Relaxed structures from a DFT study of Rh(CH2CCH2) adsorbed on Si-terminated MnP-type RhSi(011) (axes b < a < c)

They can include metastable forms and reference structures, such as a clean host or a free molecule. Learned potentials proposed many of the starting structures, and made any amorphous part.

A slab (C3H4Rh49Si48), relaxed in rev-vdW-DF2 with the first 48 atoms held:
104
Lattice="13.2151 0 0 -5.5688 11.9845 0 0 0 22.5" pbc="T T F"
Si 12.645 1.027 6
Si 5.431 1.414 6
Si 7.949 4.023 6
Si 0.735 4.41 6
Si 3.253 7.019 6
Si 9.255 7.406 6
Si -1.443 10.016 6
Si 4.559 10.403 6
Rh 10.353 0.718 6.726
Rh 1.421 2.201 6.726
Rh 5.657 3.714 6.726
Rh 9.94 5.197 6.726
Rh 0.961 6.71 6.726
Rh 5.244 8.194 6.726
Rh -3.735 9.707 6.726
Rh 0.548 11.19 6.726
Rh 3.475 0.243 6.992
Rh 7.711 1.756 6.992
Rh -1.221 3.239 6.992
Rh 3.015 4.752 6.992
Rh 7.298 6.235 6.992
Rh -1.681 7.748 6.992
Rh 2.602 9.231 6.992
Rh 6.838 10.744 6.992
Si 3.701 2.543 7.718
Si 9.702 2.93 7.718
Si -0.995 5.539 7.718
Si 5.006 5.926 7.718
Si 7.524 8.535 7.718
Si 0.31 8.922 7.718
Si 2.828 11.531 7.718
Si -4.386 11.918 7.718
Si 0.161 2.173 8.795
Si 6.162 2.559 8.795
Si 8.68 5.169 8.795
Si 1.466 5.556 8.795
Si 3.984 8.165 8.795
Si -3.23 8.552 8.795
Si -0.712 11.161 8.795
Si 5.289 11.548 8.795
Rh 6.848 0.35 9.521
Rh 11.084 1.863 9.521
Rh 2.152 3.346 9.521
Rh 6.388 4.859 9.521
Rh -2.544 6.343 9.521
Rh 1.692 7.856 9.521
Rh 5.975 9.339 9.521
Rh -3.004 10.852 9.521
Rh 4.223 1.399 9.74
Rh 8.449 2.935 9.745
Rh -0.469 4.393 9.73
Rh 3.735 5.913 9.727
Rh 8.047 7.378 9.717
Rh -0.953 8.905 9.747
Rh 3.353 10.381 9.732
Rh 7.565 11.909 9.731
Si 9.132 0.703 10.464
Si 1.925 1.083 10.487
Si 4.407 3.718 10.495
Si 10.478 4.077 10.486
Si -0.277 6.697 10.506
Si 5.745 7.086 10.459
Si 8.234 9.703 10.465
Si 1.062 10.065 10.475
Si 6.908 3.768 11.637
Si 9.454 6.444 11.563
Si 5.59 0.442 11.662
Si 11.705 0.782 11.673
Si 0.918 3.453 11.675
Si 2.29 6.752 11.675
Si 4.765 9.397 11.708
Si -2.389 9.78 11.662
Rh 7.686 1.543 12.22
Rh 7.15 6.138 12.208
Rh 2.441 9.126 12.246
Rh 3.294 0.15 12.265
Rh -1.4 3.176 12.277
Rh 3.013 4.551 12.289
Rh -1.715 7.565 12.295
Rh 6.817 10.536 12.25
Rh 9.129 4.097 12.411
Rh 4.526 7.105 12.427
Rh 0.706 1.157 12.502
Rh 5 2.621 12.472
Rh 0.292 5.613 12.512
Rh 8.832 8.631 12.468
Rh -0.159 10.137 12.49
Rh 4.14 11.61 12.48
Si 9.911 1.946 13.028
Si 1.839 11.31 13.024
Si 2.699 2.333 13.076
Si 0.527 7.92 13.056
Si -4.184 10.908 13.065
Si 5.248 4.949 13.3
Si -1.97 5.283 13.256
Si 6.494 8.304 13.27
Rh 9.299 6.344 13.948
C 7.272 6.129 14.377
H 6.92 4.041 14.869
C 6.413 5.018 14.881
C 7.012 7.496 14.964
H 7.952 8.033 15.232
H 6.339 7.496 15.838
H 5.947 5.2 15.863

A slab (C3H4Rh49Si48), relaxed in rev-vdW-DF2 with the first 48 atoms held:
104
Lattice="13.2151 0 0 -5.5688 11.9845 0 0 0 22.5" pbc="T T F"
Si 12.645 1.027 6
Si 5.431 1.414 6
Si 7.949 4.023 6
Si 0.735 4.41 6
Si 3.253 7.019 6
Si 9.255 7.406 6
Si -1.443 10.016 6
Si 4.559 10.403 6
Rh 10.353 0.718 6.726
Rh 1.421 2.201 6.726
Rh 5.657 3.714 6.726
Rh 9.94 5.197 6.726
Rh 0.961 6.71 6.726
Rh 5.244 8.194 6.726
Rh -3.735 9.707 6.726
Rh 0.548 11.19 6.726
Rh 3.475 0.243 6.992
Rh 7.711 1.756 6.992
Rh -1.221 3.239 6.992
Rh 3.015 4.752 6.992
Rh 7.298 6.235 6.992
Rh -1.681 7.748 6.992
Rh 2.602 9.231 6.992
Rh 6.838 10.744 6.992
Si 3.701 2.543 7.718
Si 9.702 2.93 7.718
Si -0.995 5.539 7.718
Si 5.006 5.926 7.718
Si 7.524 8.535 7.718
Si 0.31 8.922 7.718
Si 2.828 11.531 7.718
Si -4.386 11.918 7.718
Si 0.161 2.173 8.795
Si 6.162 2.559 8.795
Si 8.68 5.169 8.795
Si 1.466 5.556 8.795
Si 3.984 8.165 8.795
Si -3.23 8.552 8.795
Si -0.712 11.161 8.795
Si 5.289 11.548 8.795
Rh 6.848 0.35 9.521
Rh 11.084 1.863 9.521
Rh 2.152 3.346 9.521
Rh 6.388 4.859 9.521
Rh -2.544 6.343 9.521
Rh 1.692 7.856 9.521
Rh 5.975 9.339 9.521
Rh -3.004 10.852 9.521
Rh 4.245 1.406 9.683
Rh 8.438 2.919 9.737
Rh -0.469 4.394 9.727
Rh 8.05 7.399 9.744
Rh -0.956 8.916 9.736
Rh 3.361 10.399 9.739
Rh 3.743 5.904 9.759
Rh 7.558 11.916 9.758
Si 1.966 1.097 10.392
Si 9.101 0.718 10.514
Si 4.407 3.692 10.535
Si 10.442 4.087 10.475
Si -0.269 6.701 10.48
Si 5.756 7.071 10.483
Si 8.249 9.699 10.538
Si 1.058 10.072 10.463
Si 11.631 0.732 11.579
Si 5.628 0.479 11.652
Si 0.98 3.429 11.664
Si 6.97 3.767 11.674
Si 9.429 6.469 11.68
Si 2.322 6.743 11.681
Si 4.758 9.419 11.653
Si -2.431 9.8 11.722
Rh 3.324 0.164 12.079
Rh -1.359 3.154 12.174
Rh 2.433 9.136 12.232
Rh 7.719 1.575 12.301
Rh 2.99 4.529 12.347
Rh 7.132 6.153 12.26
Rh -1.687 7.566 12.258
Rh 6.826 10.537 12.347
Rh 0.684 1.089 12.352
Rh 4.983 2.61 12.545
Rh 9.213 4.148 12.481
Rh 0.32 5.624 12.497
Rh 4.54 7.143 12.499
Rh -0.165 10.154 12.472
Rh 4.139 11.556 12.499
Rh 8.852 8.651 12.554
Si -1.987 5.305 13.008
Si 0.541 7.936 13.024
Si 1.83 11.314 13.046
Si 5.227 4.922 13.08
Si 6.535 8.321 13.097
Si 9.849 2.008 13.268
Si 2.662 2.206 13.308
Si -4.093 10.99 13.303
Rh 11.71 0.946 13.936
C 1.393 1.366 14.482
H 0.006 3 14.828
C 0.132 1.916 14.945
C -3.839 11.935 14.97
H -2.793 11.825 15.294
H -4.51 11.619 15.784
H -0.208 1.544 15.935

A slab (C3H4Rh49Si48), relaxed in rev-vdW-DF2 with the first 48 atoms held:
104
Lattice="13.2151 0 0 -5.5688 11.9845 0 0 0 22.5" pbc="T T F"
Si 12.645 1.027 6
Si 5.431 1.414 6
Si 7.949 4.023 6
Si 0.735 4.41 6
Si 3.253 7.019 6
Si 9.255 7.406 6
Si -1.443 10.016 6
Si 4.559 10.403 6
Rh 10.353 0.718 6.726
Rh 1.421 2.201 6.726
Rh 5.657 3.714 6.726
Rh 9.94 5.197 6.726
Rh 0.961 6.71 6.726
Rh 5.244 8.194 6.726
Rh -3.735 9.707 6.726
Rh 0.548 11.19 6.726
Rh 3.475 0.243 6.992
Rh 7.711 1.756 6.992
Rh -1.221 3.239 6.992
Rh 3.015 4.752 6.992
Rh 7.298 6.235 6.992
Rh -1.681 7.748 6.992
Rh 2.602 9.231 6.992
Rh 6.838 10.744 6.992
Si 3.701 2.543 7.718
Si 9.702 2.93 7.718
Si -0.995 5.539 7.718
Si 5.006 5.926 7.718
Si 7.524 8.535 7.718
Si 0.31 8.922 7.718
Si 2.828 11.531 7.718
Si -4.386 11.918 7.718
Si 0.161 2.173 8.795
Si 6.162 2.559 8.795
Si 8.68 5.169 8.795
Si 1.466 5.556 8.795
Si 3.984 8.165 8.795
Si -3.23 8.552 8.795
Si -0.712 11.161 8.795
Si 5.289 11.548 8.795
Rh 6.848 0.35 9.521
Rh 11.084 1.863 9.521
Rh 2.152 3.346 9.521
Rh 6.388 4.859 9.521
Rh -2.544 6.343 9.521
Rh 1.692 7.856 9.521
Rh 5.975 9.339 9.521
Rh -3.004 10.852 9.521
Rh 4.234 1.4 9.714
Rh 8.441 2.916 9.732
Rh -0.477 4.389 9.741
Rh 3.745 5.914 9.747
Rh 8.047 7.388 9.732
Rh -0.956 8.913 9.736
Rh 3.355 10.401 9.748
Rh 7.579 11.924 9.755
Si 1.957 1.083 10.436
Si 9.096 0.721 10.512
Si 4.426 3.702 10.484
Si 10.435 4.084 10.491
Si -0.277 6.705 10.482
Si 5.756 7.072 10.479
Si 8.262 9.694 10.502
Si 1.046 10.076 10.471
Si 11.644 0.745 11.542
Si 0.907 3.447 11.648
Si 4.726 9.406 11.638
Si 5.604 0.457 11.659
Si 6.995 3.771 11.658
Si 9.431 6.448 11.67
Si 2.301 6.763 11.665
Si -2.446 9.785 11.717
Rh 3.284 0.155 12.189
Rh -1.395 3.135 12.224
Rh 2.419 9.145 12.245
Rh 7.716 1.565 12.302
Rh 2.986 4.536 12.28
Rh 7.127 6.152 12.252
Rh -1.7 7.562 12.272
Rh 6.79 10.499 12.264
Rh 0.657 1.087 12.507
Rh 5.008 2.629 12.498
Rh 9.21 4.143 12.501
Rh 0.306 5.627 12.496
Rh 4.523 7.14 12.494
Rh 8.821 8.621 12.51
Rh -0.185 10.148 12.487
Rh 4.145 11.559 12.499
Si 2.706 2.282 13.029
Si 5.23 4.931 13.045
Si -2.003 5.314 13.05
Si 0.528 7.937 13.034
Si 1.816 11.316 13.049
Si 6.519 8.314 13.092
Si 9.826 2.01 13.325
Si -4.145 10.903 13.324
Rh 11.661 0.734 13.932
C 0.458 0.91 14.584
H -0.31 2.909 15.028
C -4.42 11.641 15.083
C -0.261 1.858 15.326
H -3.484 11.88 15.617
H -5.064 11.036 15.744
H -0.476 1.652 16.383

A slab (C3H4Rh49Si48), relaxed in rev-vdW-DF2 with the first 48 atoms held:
104
Lattice="13.2151 0 0 -5.5688 11.9845 0 0 0 22.5" pbc="T T F"
Si 12.645 1.027 6
Si 5.431 1.414 6
Si 7.949 4.023 6
Si 0.735 4.41 6
Si 3.253 7.019 6
Si 9.255 7.406 6
Si -1.443 10.016 6
Si 4.559 10.403 6
Rh 10.353 0.718 6.726
Rh 1.421 2.201 6.726
Rh 5.657 3.714 6.726
Rh 9.94 5.197 6.726
Rh 0.961 6.71 6.726
Rh 5.244 8.194 6.726
Rh -3.735 9.707 6.726
Rh 0.548 11.19 6.726
Rh 3.475 0.243 6.992
Rh 7.711 1.756 6.992
Rh -1.221 3.239 6.992
Rh 3.015 4.752 6.992
Rh 7.298 6.235 6.992
Rh -1.681 7.748 6.992
Rh 2.602 9.231 6.992
Rh 6.838 10.744 6.992
Si 3.701 2.543 7.718
Si 9.702 2.93 7.718
Si -0.995 5.539 7.718
Si 5.006 5.926 7.718
Si 7.524 8.535 7.718
Si 0.31 8.922 7.718
Si 2.828 11.531 7.718
Si -4.386 11.918 7.718
Si 0.161 2.173 8.795
Si 6.162 2.559 8.795
Si 8.68 5.169 8.795
Si 1.466 5.556 8.795
Si 3.984 8.165 8.795
Si -3.23 8.552 8.795
Si -0.712 11.161 8.795
Si 5.289 11.548 8.795
Rh 6.848 0.35 9.521
Rh 11.084 1.863 9.521
Rh 2.152 3.346 9.521
Rh 6.388 4.859 9.521
Rh -2.544 6.343 9.521
Rh 1.692 7.856 9.521
Rh 5.975 9.339 9.521
Rh -3.004 10.852 9.521
Rh 4.217 1.392 9.738
Rh 8.441 2.92 9.744
Rh -0.471 4.391 9.731
Rh 3.742 5.918 9.738
Rh 8.046 7.396 9.736
Rh -0.946 8.916 9.75
Rh 3.353 10.388 9.732
Rh 7.568 11.906 9.728
Si 9.123 0.709 10.478
Si 1.92 1.083 10.499
Si 4.42 3.707 10.484
Si 10.456 4.071 10.476
Si -0.253 6.697 10.5
Si 5.743 7.079 10.473
Si 8.239 9.709 10.488
Si 1.05 10.075 10.485
Si 5.617 0.472 11.631
Si 9.415 6.399 11.62
Si -2.409 9.769 11.57
Si 11.707 0.782 11.654
Si 0.914 3.45 11.672
Si 6.996 3.771 11.664
Si 2.248 6.788 11.708
Si 4.724 9.439 11.656
Rh 7.108 6.14 12.246
Rh -1.732 7.52 12.248
Rh 2.404 9.134 12.226
Rh 3.316 0.15 12.252
Rh 7.707 1.56 12.276
Rh -1.385 3.157 12.258
Rh 2.996 4.567 12.272
Rh 6.85 10.548 12.271
Rh 0.702 1.138 12.509
Rh 5.007 2.635 12.503
Rh 9.225 4.147 12.491
Rh 0.299 5.63 12.509
Rh 4.508 7.153 12.485
Rh 8.82 8.541 12.451
Rh 4.157 11.619 12.491
Rh -0.165 10.156 12.596
Si 9.942 1.936 13.049
Si 5.224 4.942 13.043
Si 6.518 8.322 13.049
Si 1.879 11.301 13.018
Si 2.7 2.321 13.053
Si -2 5.324 13.077
Si -4.232 10.954 13.304
Si 0.551 7.915 13.356
Rh -2.452 9.615 13.933
C -0.63 9.657 14.814
C 0.124 10.853 14.815
H -0.372 11.824 14.828
C 0.044 8.371 15.196
H 1.112 10.829 15.312
H -0.643 7.587 15.54
H 0.87 8.499 15.914
